Relaxed structures from a DFT study of the 180° domain wall on (11-20) in wurtzite InN

They can include metastable forms and reference structures, such as a clean host or a free molecule. Learned potentials proposed many of the starting structures, and made any amorphous part.

The unit cell (InN), relaxed in r2SCAN+rVV10:
{"group": "P6_3mc", "cell": {"a": 3.467, "c": 5.797}, "sites": [["In", "2b", "1/3", "2/3", 0.0644], ["N", "2b", "1/3", "2/3", 0.4356]]}

The unit cell (InN), relaxed in LDA:
{"group": "P6_3mc", "cell": {"a": 3.434, "c": 5.755}, "sites": [["In", "2b", "1/3", "2/3", 0.0647], ["N", "2b", "1/3", "2/3", 0.4353]]}

The unit cell (InN), relaxed in HSE06:
{"group": "P6_3mc", "cell": {"a": 3.467, "c": 5.789}, "sites": [["In", "2b", "1/3", "2/3", 0.064], ["N", "2b", "1/3", "2/3", 0.436]]}

The unit cell (InN), relaxed in r2SCAN:
{"group": "P6_3mc", "cell": {"a": 3.477, "c": 5.811}, "sites": [["In", "2b", "1/3", "2/3", 0.0642], ["N", "2b", "1/3", "2/3", 0.4358]]}

The unit cell (InN), relaxed in PBEsol:
{"group": "P6_3mc", "cell": {"a": 3.466, "c": 5.803}, "sites": [["In", "2b", "1/3", "2/3", 0.0645], ["N", "2b", "1/3", "2/3", 0.4355]]}
